Relaxed structures from a DFT study of Ru substituting for Al at the coincidence interface of RuAl(110) with Ta-terminated WC-type TaN(0001)

They can include metastable forms and reference structures, such as a clean host or a free molecule. Learned potentials proposed many of the starting structures, and made any amorphous part.

A periodic cell (Al71N60Ru73Ta80), relaxed in r2SCAN with the first 64 atoms held:
284
Lattice="5.9655 8.4365 0 -11.931 8.4365 0 0.6049 -0.4314 24.0188" pbc="T T T"
Ru -0.198 3.877 0.05
Ru 2.674 3.873 0.046
Ru -9.371 7.977 0.029
Ru 2.785 8.096 0.05
Ru 5.657 8.091 0.046
Ru -6.388 12.195 0.029
Ru -3.021 3.96 0.136
Ru -6.536 7.944 0.085
Ru -0.039 8.178 0.136
Ru -3.553 12.163 0.085
Al -7.869 5.762 0.229
Al -4.887 9.981 0.229
Al 1.196 1.733 0.281
Al -4.742 5.963 0.293
Al 4.179 5.951 0.281
Al -1.648 6.105 0.28
Al -1.759 10.181 0.293
Al 1.334 10.323 0.28
Al -1.744 1.773 0.514
Al 1.239 5.992 0.514
Al -7.832 10.123 0.498
Al -4.849 14.341 0.498
N -7.121 5.087 20.329
N -4.138 9.305 20.329
N 0.288 2.91 20.411
N 2.993 4.179 20.408
N -2.124 4.574 20.388
N 0.577 5.854 20.417
N -4.454 6.329 20.361
N -9.497 6.762 20.38
N 3.271 7.128 20.411
N -1.829 7.568 20.38
N -6.803 8.029 20.374
N 5.976 8.397 20.408
N 0.858 8.792 20.388
N -9.223 9.69 20.395
N 3.56 10.072 20.417
N -1.472 10.547 20.361
N -6.514 10.981 20.38
N 1.154 11.786 20.38
N -3.82 12.247 20.374
N -6.24 13.908 20.395
Ta -5.48 4.962 21.841
Ta -7.744 6.663 21.811
Ta -5.074 7.925 21.828
Ta -2.498 9.18 21.841
Ta -4.761 10.881 21.811
Ta -2.091 12.143 21.828
Ta -0.699 1.495 21.908
Ta 2.005 2.802 21.868
Ta -3.192 3.158 21.86
Ta -0.463 4.375 21.855
Ta 2.284 5.713 21.908
Ta -2.798 6.119 21.855
Ta 4.987 7.02 21.868
Ta -0.21 7.376 21.86
Ta -10.173 8.265 21.854
Ta 2.52 8.593 21.855
Ta -7.499 9.578 21.879
Ta 0.185 10.337 21.855
Ta -7.19 12.484 21.854
Ta -4.517 13.796 21.879
Ru -2.602 7.623 24.012
Ru 0.381 11.841 24.012
Al -4.739 3.881 2.288
Ru -6.281 5.933 2.284
Ru -3.243 5.971 2.32
Al -10.755 8.017 2.336
Al -4.776 8.023 2.27
Al -1.756 8.098 2.286
Ru -6.264 10.116 2.33
Ru -3.294 10.151 2.272
Ru -0.26 10.191 2.319
Al -7.773 12.235 2.34
Al -1.792 12.243 2.268
Ru -3.28 14.337 2.337
Ru -0.251 1.736 2.401
Al -1.722 3.862 2.388
Al 1.208 3.875 2.356
Ru -0.288 5.988 2.385
Ru 2.737 5.953 2.412
Al -7.816 8.029 2.368
Al 1.262 8.079 2.39
Al 4.191 8.093 2.355
Ru -9.307 10.162 2.385
Ru 2.693 10.205 2.385
Al -4.833 12.248 2.361
Ru -6.326 14.377 2.392
Al -7.748 5.933 4.448
Al -4.773 5.94 4.435
Ru -6.249 8.046 4.422
Ru -3.268 8.043 4.408
Ru -9.265 8.053 4.446
Al -7.753 10.147 4.446
Al -4.738 10.146 4.411
Al -1.788 10.157 4.434
Ru -6.272 12.247 4.441
Ru -3.265 12.258 4.408
Ru -0.291 12.267 4.411
Al -1.775 1.743 4.513
Al 1.163 1.734 4.505
Ru -3.272 3.848 4.452
Ru 2.684 3.827 4.466
Ru -0.294 3.86 4.477
Al 4.17 5.947 4.538
Al -1.783 5.957 4.5
Al 1.209 5.959 4.513
Ru -0.287 8.066 4.451
Ru 2.694 8.073 4.481
Ru 5.668 8.05 4.458
Al 1.199 10.176 4.504
Al -4.769 14.366 4.463
Al -4.769 3.821 6.55
Al -7.754 8.041 6.495
Al -4.759 8.026 6.52
Al -1.789 8.044 6.55
Al -10.734 8.058 6.549
Ru -6.25 10.149 6.55
Al -7.742 12.289 6.546
Al -4.759 12.268 6.483
Al -1.792 12.254 6.529
Ru -0.284 1.743 6.617
Al -1.786 3.842 6.604
Al 1.184 3.857 6.561
Ru -6.266 5.929 6.564
Ru -3.282 5.928 6.585
Ru -0.293 5.959 6.623
Ru 2.68 5.958 6.63
Al 1.192 8.066 6.604
Al 4.184 8.065 6.57
Ru -3.302 10.14 6.551
Ru -9.228 10.18 6.572
Ru -0.307 10.152 6.587
Ru 2.697 10.171 6.625
Ru -6.239 14.383 6.585
Ru -3.276 14.375 6.57
Al -4.819 5.881 8.649
Ru -9.197 8.047 8.637
Ru -6.307 8.024 8.625
Al -1.863 10.131 8.643
Ru -7.726 10.173 8.631
Ru -6.207 12.275 8.621
Ru -3.351 12.255 8.627
Al 1.272 1.745 8.671
Ru -3.298 3.817 8.743
Ru -0.255 3.868 8.726
Ru 2.682 3.885 8.66
Al -7.766 5.891 8.674
Al -1.797 5.91 8.746
Al 4.246 5.971 8.665
Ru -3.291 7.993 8.67
Ru -0.329 8.053 8.746
Ru 2.718 8.087 8.726
Ru 5.684 8.086 8.672
Al -4.79 10.112 8.683
Al 1.183 10.13 8.748
Ru -0.306 12.211 8.67
Al -4.752 14.407 8.69
Al -1.759 1.766 8.76
Al 1.199 6.01 8.767
Al -4.834 7.99 10.522
Al -10.707 8.075 10.545
Al -1.869 12.224 10.511
Al -7.718 12.273 10.524
Al -1.759 3.85 10.742
Al -7.737 8.059 10.737
Al 1.217 8.075 10.746
Al -4.76 12.272 10.748
Al -4.892 3.643 10.787
Al 1.322 3.993 10.771
Al -1.912 7.865 10.789
Al 4.307 8.204 10.766
Ru -0.034 1.843 10.915
Ru -3.548 5.823 10.935
Ru 2.936 6.052 10.905
Ru -0.584 10.052 10.933
Ru -6.386 5.854 10.985
Ru -0.238 5.944 11.046
Ru -3.417 10.076 10.994
Ru -9.163 10.166 10.994
Ru -6.269 10.181 10.993
Ru 2.758 10.161 11.042
Ru -6.172 14.396 10.991
Ru -3.285 14.415 10.975
Ta -2.123 12.116 13.148
Ta -7.257 12.473 13.149
Ta -0.802 1.472 13.212
Ta 1.93 2.698 13.213
Ta -3.091 3.265 13.21
Ta -0.41 4.427 13.207
Ta -5.354 4.972 13.222
Ta 2.183 5.691 13.211
Ta -2.685 6.226 13.212
Ta -7.785 6.589 13.182
Ta 4.908 6.913 13.209
Ta -0.109 7.485 13.212
Ta -5.105 7.898 13.152
Ta -10.244 8.258 13.158
Ta 2.571 8.644 13.207
Ta -2.372 9.192 13.223
Ta -7.539 9.56 13.181
Ta 0.299 10.443 13.208
Ta -4.8 10.811 13.193
Ta -4.558 13.782 13.176
N -7.106 5.082 14.648
N -6.833 8.016 14.641
N -9.255 9.671 14.649
N -6.548 10.942 14.641
N -3.85 12.235 14.641
N -6.272 13.887 14.647
N -3.566 15.159 14.64
N 0.261 2.884 14.681
N -4.734 3.391 14.71
N 2.967 4.174 14.653
N -2.068 4.63 14.692
N 0.557 5.871 14.684
N -4.414 6.341 14.657
N 3.244 7.102 14.679
N -1.751 7.61 14.711
N 5.948 8.39 14.653
N 0.915 8.848 14.692
N -4.124 9.301 14.651
N 3.539 10.089 14.684
N -1.43 10.56 14.656
Ta -0.705 1.503 16.099
Ta 1.981 2.777 16.089
Ta -3.07 3.217 16.102
Ta -0.399 4.462 16.101
Ta -5.443 4.927 16.087
Ta 2.278 5.721 16.099
Ta -2.76 6.184 16.095
Ta -7.835 6.611 16.065
Ta 4.964 6.995 16.088
Ta -0.087 7.435 16.102
Ta -5.143 7.882 16.057
Ta -10.242 8.267 16.065
Ta 2.584 8.681 16.101
Ta -2.46 9.146 16.088
Ta -7.547 9.548 16.071
Ta 0.223 10.402 16.094
Ta -4.852 10.829 16.068
Ta -2.16 12.101 16.055
Ta -7.259 12.485 16.064
Ta -4.563 13.766 16.07
N 0.295 2.911 17.542
N 2.986 4.187 17.533
N -2.083 4.614 17.538
N -7.141 5.063 17.504
N 0.598 5.868 17.543
N -4.456 6.33 17.516
N -9.534 6.739 17.512
N 3.278 7.129 17.542
N -1.779 7.58 17.532
N -6.838 8.019 17.506
N 5.969 8.405 17.533
N 0.9 8.832 17.538
N -4.158 9.28 17.505
N -9.236 9.678 17.523
N 3.58 10.086 17.543
N -1.473 10.549 17.515
N -6.552 10.957 17.512
N 1.204 11.798 17.532
N -3.854 12.238 17.507
N -6.253 13.896 17.522
Ta -7.831 6.617 18.94
Ta -5.144 7.881 18.943
Ta -4.848 10.835 18.941
Ta -2.162 12.1 18.943
Ta -0.701 1.506 18.996
Ta 1.992 2.782 18.976
Ta -3.088 3.195 18.977
Ta -0.405 4.46 18.983
Ta -5.451 4.919 18.954
Ta 2.282 5.724 18.996
Ta -2.779 6.163 18.967
Ta 4.975 7 18.976
Ta -0.105 7.413 18.978
Ta -10.228 8.284 18.965
Ta 2.578 8.678 18.983
Ta -2.468 9.138 18.954
Ta -7.534 9.563 18.968
Ta 0.203 10.381 18.966
Ta -7.246 12.502 18.964
Ta -4.551 13.781 18.968

A periodic cell (Al71N60Ru73Ta80), relaxed in r2SCAN with the first 64 atoms held:
284
Lattice="5.9655 8.4365 0 -11.931 8.4365 0 0.6049 -0.4314 24.0188" pbc="T T T"
Ru -0.198 3.877 0.05
Ru 2.674 3.873 0.046
Ru -9.371 7.977 0.029
Ru 2.785 8.096 0.05
Ru 5.657 8.091 0.046
Ru -6.388 12.195 0.029
Ru -3.021 3.96 0.136
Ru -6.536 7.944 0.085
Ru -0.039 8.178 0.136
Ru -3.553 12.163 0.085
Al -7.869 5.762 0.229
Al -4.887 9.981 0.229
Al 1.196 1.733 0.281
Al -4.742 5.963 0.293
Al 4.179 5.951 0.281
Al -1.648 6.105 0.28
Al -1.759 10.181 0.293
Al 1.334 10.323 0.28
Al -1.744 1.773 0.514
Al 1.239 5.992 0.514
Al -7.832 10.123 0.498
Al -4.849 14.341 0.498
N -7.121 5.087 20.329
N -4.138 9.305 20.329
N 0.288 2.91 20.411
N 2.993 4.179 20.408
N -2.124 4.574 20.388
N 0.577 5.854 20.417
N -4.454 6.329 20.361
N -9.497 6.762 20.38
N 3.271 7.128 20.411
N -1.829 7.568 20.38
N -6.803 8.029 20.374
N 5.976 8.397 20.408
N 0.858 8.792 20.388
N -9.223 9.69 20.395
N 3.56 10.072 20.417
N -1.472 10.547 20.361
N -6.514 10.981 20.38
N 1.154 11.786 20.38
N -3.82 12.247 20.374
N -6.24 13.908 20.395
Ta -5.48 4.962 21.841
Ta -7.744 6.663 21.811
Ta -5.074 7.925 21.828
Ta -2.498 9.18 21.841
Ta -4.761 10.881 21.811
Ta -2.091 12.143 21.828
Ta -0.699 1.495 21.908
Ta 2.005 2.802 21.868
Ta -3.192 3.158 21.86
Ta -0.463 4.375 21.855
Ta 2.284 5.713 21.908
Ta -2.798 6.119 21.855
Ta 4.987 7.02 21.868
Ta -0.21 7.376 21.86
Ta -10.173 8.265 21.854
Ta 2.52 8.593 21.855
Ta -7.499 9.578 21.879
Ta 0.185 10.337 21.855
Ta -7.19 12.484 21.854
Ta -4.517 13.796 21.879
Ru -2.602 7.623 24.012
Ru 0.381 11.841 24.012
Al -4.736 3.883 2.289
Ru -6.28 5.933 2.282
Ru -3.239 5.975 2.318
Al -10.75 8.019 2.337
Al -4.776 8.024 2.271
Al -1.752 8.101 2.288
Ru -6.261 10.12 2.335
Ru -3.296 10.151 2.282
Ru -0.257 10.192 2.319
Al -7.77 12.238 2.335
Al -1.791 12.242 2.269
Ru -3.278 14.336 2.335
Ru -0.241 1.74 2.41
Al -1.716 3.864 2.391
Al 1.215 3.88 2.359
Ru -0.285 5.99 2.386
Ru 2.742 5.96 2.411
Al -7.813 8.032 2.364
Al 1.267 8.082 2.39
Al 4.197 8.098 2.357
Ru -9.305 10.165 2.391
Ru 2.698 10.209 2.387
Al -4.83 12.25 2.364
Ru -6.323 14.385 2.391
Al -7.744 5.934 4.447
Al -4.762 5.946 4.43
Ru -9.255 8.048 4.439
Ru -6.249 8.04 4.413
Ru -3.265 8.056 4.411
Al -4.762 10.152 4.447
Al -1.78 10.165 4.432
Ru -6.273 12.263 4.438
Ru -3.265 12.261 4.414
Ru -0.283 12.274 4.412
Al -1.766 1.748 4.515
Al 1.198 1.742 4.539
Ru 2.699 3.844 4.464
Ru -3.265 3.852 4.454
Ru -0.281 3.862 4.482
Al -1.778 5.963 4.503
Al 1.214 5.966 4.514
Al 4.182 5.959 4.542
Ru -0.281 8.072 4.452
Ru 2.702 8.08 4.481
Ru 5.683 8.064 4.464
Al -7.747 10.152 4.464
Al 1.205 10.181 4.503
Al -4.764 14.371 4.462
Al -7.749 8.048 6.499
Al -4.757 8.043 6.526
Al -4.766 12.266 6.49
Al -1.774 12.26 6.527
Ru -0.283 1.753 6.626
Al -4.767 3.825 6.552
Al -1.779 3.852 6.605
Al 1.211 3.858 6.572
Ru -6.258 5.938 6.553
Ru -3.28 5.935 6.587
Ru -0.282 5.961 6.626
Ru 2.694 5.972 6.624
Al -1.784 8.043 6.553
Al -10.703 8.075 6.565
Al 1.204 8.071 6.606
Al 4.196 8.076 6.573
Ru -6.251 10.149 6.567
Ru -9.209 10.178 6.587
Ru -3.277 10.15 6.552
Ru -0.296 10.153 6.588
Ru 2.704 10.18 6.624
Al -7.728 12.294 6.559
Ru -6.223 14.402 6.586
Ru -3.267 14.379 6.565
Al -4.835 5.915 8.638
Ru -6.334 8.046 8.632
Al -1.853 10.128 8.642
Ru -6.188 12.291 8.642
Ru -3.325 12.258 8.617
Al 1.29 1.751 8.665
Ru -3.293 3.83 8.742
Ru -0.254 3.871 8.732
Ru 2.703 3.89 8.675
Al -7.753 5.896 8.671
Al -1.795 5.917 8.748
Al 4.264 5.982 8.663
Ru -3.289 8.002 8.678
Ru -0.318 8.049 8.741
Ru -9.124 8.06 8.682
Ru 2.735 8.092 8.729
Ru 5.707 8.103 8.677
Al -4.778 10.124 8.665
Al 1.197 10.129 8.742
Al -7.715 10.215 8.69
Ru -0.286 12.212 8.679
Al -4.719 14.432 8.684
Al -1.748 1.777 8.764
Al 1.226 6.001 8.762
Al -4.88 8.012 10.513
Al -10.643 8.113 10.537
Al -1.864 12.197 10.507
Al -7.7 12.354 10.529
Al -1.765 3.865 10.746
Al 1.22 8.083 10.738
Al -4.721 12.3 10.738
Al -4.856 3.615 10.789
Al 1.343 4.025 10.777
Al -1.912 7.863 10.784
Al 4.351 8.223 10.77
Ru -0.011 1.873 10.921
Ru -3.578 5.841 10.925
Ru 2.961 6.098 10.924
Ru -0.577 10.041 10.929
Ru -6.381 5.782 10.966
Ru -0.226 5.956 11.041
Ru -7.619 8.064 11.046
Ru -3.417 10.066 10.988
Ru -9.12 10.215 10.96
Ru 2.776 10.153 11.043
Ru -6.258 10.275 10.959
Ru -6.13 14.438 10.989
Ru -3.25 14.417 10.954
Ta -5.117 7.889 13.146
Ta -2.137 12.12 13.142
Ta -7.264 12.466 13.147
Ta -0.806 1.466 13.209
Ta 1.924 2.693 13.204
Ta -3.091 3.262 13.21
Ta -0.415 4.421 13.205
Ta -5.379 4.959 13.215
Ta 2.176 5.683 13.212
Ta -2.697 6.223 13.199
Ta -7.823 6.596 13.18
Ta 4.901 6.909 13.211
Ta -0.11 7.48 13.206
Ta -10.27 8.255 13.161
Ta 2.569 8.639 13.205
Ta -2.383 9.187 13.216
Ta -7.57 9.553 13.178
Ta 0.292 10.437 13.206
Ta -4.825 10.812 13.176
Ta -4.557 13.777 13.178
N 2.959 4.167 14.65
N -7.106 5.074 14.649
N -4.426 6.342 14.648
N -6.851 8.014 14.642
N -4.138 9.291 14.644
N -6.544 10.944 14.643
N -3.857 12.232 14.636
N -6.275 13.888 14.649
N -3.573 15.155 14.646
N 0.257 2.883 14.678
N -4.739 3.387 14.707
N -2.073 4.627 14.688
N 0.553 5.868 14.682
N 3.24 7.099 14.68
N -1.759 7.606 14.703
N 5.938 8.387 14.655
N 0.91 8.846 14.689
N -9.26 9.671 14.656
N 3.537 10.086 14.683
N -1.44 10.555 14.65
Ta -0.71 1.502 16.099
Ta 1.977 2.774 16.088
Ta -3.075 3.215 16.1
Ta -0.403 4.46 16.099
Ta -5.446 4.923 16.084
Ta 2.273 5.718 16.098
Ta -2.766 6.182 16.089
Ta -7.838 6.606 16.066
Ta 4.96 6.992 16.089
Ta -0.093 7.433 16.099
Ta -5.149 7.88 16.052
Ta -10.247 8.265 16.066
Ta 2.58 8.679 16.1
Ta -2.466 9.142 16.082
Ta -7.549 9.548 16.07
Ta 0.218 10.399 16.091
Ta -4.855 10.826 16.062
Ta -2.164 12.098 16.052
Ta -7.262 12.483 16.062
Ta -4.567 13.764 16.071
N 0.292 2.91 17.541
N 2.983 4.185 17.533
N -2.087 4.612 17.536
N -7.143 5.06 17.503
N 0.594 5.867 17.542
N -4.46 6.328 17.514
N 3.274 7.128 17.541
N -1.782 7.578 17.529
N -6.84 8.017 17.505
N 5.966 8.404 17.534
N 0.896 8.83 17.536
N -4.161 9.279 17.503
N -9.24 9.676 17.523
N 3.577 10.085 17.542
N -1.477 10.547 17.513
N -6.553 10.956 17.511
N 1.201 11.796 17.53
N -3.857 12.235 17.505
N -6.257 13.894 17.522
N -3.572 15.174 17.512
Ta -7.832 6.616 18.939
Ta -5.146 7.88 18.941
Ta -4.849 10.834 18.939
Ta -2.163 12.099 18.941
Ta -0.703 1.505 18.996
Ta 1.99 2.781 18.976
Ta -3.09 3.194 18.977
Ta -0.407 4.459 18.982
Ta -5.452 4.918 18.953
Ta 2.28 5.724 18.996
Ta -2.781 6.162 18.965
Ta 4.973 6.999 18.976
Ta -0.107 7.412 18.976
Ta -10.23 8.283 18.965
Ta 2.576 8.677 18.982
Ta -2.47 9.137 18.952
Ta -7.536 9.562 18.968
Ta 0.201 10.38 18.965
Ta -7.247 12.501 18.964
Ta -4.553 13.78 18.968

A periodic cell (Al72N60Ru72Ta80), relaxed in r2SCAN with the first 64 atoms held:
284
Lattice="5.9655 8.4365 0 -11.931 8.4365 0 0.6049 -0.4314 24.0188" pbc="T T T"
Ru -0.198 3.877 0.05
Ru 2.674 3.873 0.046
Ru -9.371 7.977 0.029
Ru 2.785 8.096 0.05
Ru 5.657 8.091 0.046
Ru -6.388 12.195 0.029
Ru -3.021 3.96 0.136
Ru -6.536 7.944 0.085
Ru -0.039 8.178 0.136
Ru -3.553 12.163 0.085
Al -7.869 5.762 0.229
Al -4.887 9.981 0.229
Al 1.196 1.733 0.281
Al -4.742 5.963 0.293
Al 4.179 5.951 0.281
Al -1.648 6.105 0.28
Al -1.759 10.181 0.293
Al 1.334 10.323 0.28
Al -1.744 1.773 0.514
Al 1.239 5.992 0.514
Al -7.832 10.123 0.498
Al -4.849 14.341 0.498
N -7.121 5.087 20.329
N -4.138 9.305 20.329
N 0.288 2.91 20.411
N 2.993 4.179 20.408
N -2.124 4.574 20.388
N 0.577 5.854 20.417
N -4.454 6.329 20.361
N -9.497 6.762 20.38
N 3.271 7.128 20.411
N -1.829 7.568 20.38
N -6.803 8.029 20.374
N 5.976 8.397 20.408
N 0.858 8.792 20.388
N -9.223 9.69 20.395
N 3.56 10.072 20.417
N -1.472 10.547 20.361
N -6.514 10.981 20.38
N 1.154 11.786 20.38
N -3.82 12.247 20.374
N -6.24 13.908 20.395
Ta -5.48 4.962 21.841
Ta -7.744 6.663 21.811
Ta -5.074 7.925 21.828
Ta -2.498 9.18 21.841
Ta -4.761 10.881 21.811
Ta -2.091 12.143 21.828
Ta -0.699 1.495 21.908
Ta 2.005 2.802 21.868
Ta -3.192 3.158 21.86
Ta -0.463 4.375 21.855
Ta 2.284 5.713 21.908
Ta -2.798 6.119 21.855
Ta 4.987 7.02 21.868
Ta -0.21 7.376 21.86
Ta -10.173 8.265 21.854
Ta 2.52 8.593 21.855
Ta -7.499 9.578 21.879
Ta 0.185 10.337 21.855
Ta -7.19 12.484 21.854
Ta -4.517 13.796 21.879
Ru -2.602 7.623 24.012
Ru 0.381 11.841 24.012
Al -4.736 3.88 2.287
Ru -6.281 5.928 2.28
Ru -3.239 5.97 2.316
Al -10.754 8.014 2.338
Al -4.777 8.02 2.269
Al -1.751 8.097 2.284
Ru -6.262 10.116 2.331
Ru -3.297 10.147 2.277
Ru -0.254 10.189 2.315
Al -7.769 12.233 2.336
Al -1.791 12.238 2.268
Ru -3.279 14.331 2.333
Ru -0.244 1.733 2.407
Al -1.716 3.859 2.387
Al 1.214 3.875 2.356
Ru -0.285 5.985 2.384
Ru 2.743 5.954 2.411
Al -7.814 8.027 2.362
Al 1.269 8.077 2.389
Al 4.197 8.093 2.358
Ru -9.305 10.159 2.388
Ru 2.697 10.204 2.385
Al -4.831 12.246 2.364
Ru -6.324 14.379 2.39
Al -7.75 5.924 4.446
Al -4.759 5.939 4.428
Ru -9.258 8.039 4.436
Ru -6.252 8.027 4.409
Ru -3.261 8.047 4.402
Ru -0.279 8.062 4.448
Al -4.766 10.14 4.435
Al -1.768 10.159 4.412
Ru -3.267 12.249 4.413
Ru -6.272 12.255 4.441
Ru -0.279 12.271 4.41
Al -1.766 1.738 4.511
Al 1.187 1.731 4.523
Ru -3.264 3.843 4.451
Ru 2.697 3.835 4.461
Ru -0.284 3.855 4.477
Al 4.182 5.947 4.543
Al -1.779 5.954 4.497
Al 1.215 5.958 4.512
Ru 2.703 8.071 4.481
Ru 5.68 8.05 4.468
Al -7.747 10.143 4.452
Al 1.205 10.173 4.5
Al -4.765 14.36 4.461
Ru -6.258 5.925 6.545
Al -7.766 8.033 6.494
Al -4.748 8.026 6.51
Al -1.78 8.028 6.547
Ru -3.255 10.138 6.514
Al -4.769 12.243 6.497
Al -1.774 12.254 6.524
Ru -0.286 1.738 6.618
Al -4.764 3.814 6.551
Al -1.776 3.84 6.603
Al 1.202 3.851 6.563
Ru -3.274 5.921 6.583
Ru -0.281 5.953 6.619
Ru 2.694 5.961 6.625
Al -10.701 8.058 6.568
Al 1.203 8.062 6.606
Al 4.195 8.061 6.576
Ru -6.255 10.125 6.552
Ru -0.295 10.144 6.581
Ru -9.229 10.172 6.556
Ru 2.706 10.168 6.618
Al -7.724 12.279 6.562
Ru -6.223 14.381 6.59
Ru -3.274 14.362 6.566
Al 1.29 1.74 8.649
Al -4.828 5.884 8.627
Ru -6.331 8.026 8.618
Al -4.723 10.086 8.552
Al -1.86 10.12 8.625
Al -7.77 10.2 8.597
Ru -3.331 12.241 8.623
Ru -3.288 3.807 8.742
Ru -0.25 3.859 8.728
Ru 2.694 3.888 8.663
Al -7.756 5.882 8.662
Al -1.787 5.901 8.74
Al 4.266 5.97 8.66
Ru -3.287 7.984 8.673
Ru -0.325 8.048 8.742
Ru -9.126 8.056 8.702
Ru 2.733 8.089 8.733
Ru 5.71 8.087 8.679
Al 1.193 10.119 8.734
Ru -6.192 12.212 8.701
Ru -0.291 12.197 8.678
Al -4.726 14.411 8.69
Al -1.739 1.765 8.757
Al 1.214 6.003 8.755
Al -4.86 7.902 10.5
Al -1.869 12.191 10.505
Al -7.771 12.431 10.539
Al -10.664 8.094 10.55
Al -1.744 3.843 10.741
Al 1.198 8.102 10.737
Al -4.861 3.59 10.787
Al 1.341 4.033 10.774
Al -1.924 7.841 10.788
Al 4.373 8.225 10.774
Al -4.651 12.358 10.767
Ru 0.036 1.864 10.924
Ru -3.557 5.798 10.925
Ru 2.941 6.144 10.933
Ru -0.64 10.032 10.931
Ru -9.056 10.229 10.931
Al -6.22 10.221 10.854
Ru -6.378 5.749 10.967
Ru -0.229 5.952 11.037
Ru -7.564 8.085 11.031
Ru -3.549 10.063 10.985
Ru 2.793 10.146 11.04
Ru -6.143 14.394 10.986
Ru -3.221 14.476 10.968
Ta -5.129 7.905 13.136
Ta -2.146 12.13 13.135
Ta -0.793 1.469 13.208
Ta 1.939 2.709 13.2
Ta -3.091 3.262 13.206
Ta -0.412 4.425 13.205
Ta -5.375 4.951 13.21
Ta 2.168 5.696 13.217
Ta -2.694 6.225 13.198
Ta -7.812 6.598 13.183
Ta 4.906 6.922 13.216
Ta -0.115 7.486 13.206
Ta -10.259 8.269 13.165
Ta 2.57 8.642 13.203
Ta -2.396 9.189 13.212
Ta -7.552 9.58 13.214
Ta 0.286 10.43 13.2
Ta -4.826 10.834 13.233
Ta -7.267 12.461 13.167
Ta -4.561 13.784 13.186
N -7.105 5.074 14.65
N -4.429 6.351 14.638
N -6.846 8.021 14.642
N -1.444 10.555 14.646
N -3.857 12.234 14.646
N -3.569 15.162 14.649
N 0.265 2.886 14.675
N -4.74 3.386 14.701
N 2.959 4.175 14.654
N -2.073 4.628 14.685
N 0.551 5.873 14.685
N 3.24 7.101 14.68
N -1.762 7.613 14.7
N 5.942 8.393 14.658
N 0.909 8.848 14.687
N -4.142 9.295 14.652
N -9.249 9.671 14.657
N 3.54 10.088 14.679
N -6.544 10.954 14.672
N -6.272 13.898 14.652
Ta -0.708 1.506 16.098
Ta 1.98 2.777 16.09
Ta -3.075 3.217 16.097
Ta -0.403 4.463 16.098
Ta -5.445 4.925 16.081
Ta 2.272 5.723 16.1
Ta -2.768 6.185 16.086
Ta -7.838 6.608 16.067
Ta 4.961 6.998 16.091
Ta -0.094 7.436 16.098
Ta -5.149 7.883 16.055
Ta -10.245 8.269 16.069
Ta 2.58 8.682 16.099
Ta -2.466 9.146 16.082
Ta -7.546 9.552 16.084
Ta 0.217 10.401 16.088
Ta -4.856 10.83 16.081
Ta -2.162 12.1 16.053
Ta -7.263 12.489 16.072
Ta -4.566 13.77 16.077
N 0.292 2.913 17.541
N 2.983 4.189 17.535
N -2.087 4.614 17.534
N -7.141 5.061 17.503
N 0.593 5.869 17.542
N -4.46 6.329 17.512
N -9.537 6.741 17.514
N 3.274 7.131 17.542
N -1.783 7.58 17.528
N -6.84 8.018 17.509
N 5.966 8.407 17.535
N 0.896 8.832 17.535
N -4.16 9.279 17.507
N -9.24 9.679 17.526
N 3.577 10.087 17.541
N -1.477 10.549 17.512
N -6.553 10.96 17.521
N 1.201 11.797 17.528
N -3.855 12.239 17.51
N -6.256 13.898 17.525
Ta -7.832 6.617 18.941
Ta -5.145 7.881 18.942
Ta -4.848 10.836 18.945
Ta -2.162 12.1 18.942
Ta -0.703 1.507 18.996
Ta 1.99 2.783 18.977
Ta -3.09 3.195 18.975
Ta -0.407 4.461 18.982
Ta -5.452 4.919 18.952
Ta 2.28 5.725 18.997
Ta -2.781 6.162 18.963
Ta 4.973 7.001 18.977
Ta -0.108 7.413 18.976
Ta -10.23 8.284 18.967
Ta 2.576 8.679 18.982
Ta -2.469 9.137 18.953
Ta -7.535 9.563 18.972
Ta 0.202 10.381 18.964
Ta -7.247 12.503 18.968
Ta -4.552 13.781 18.97
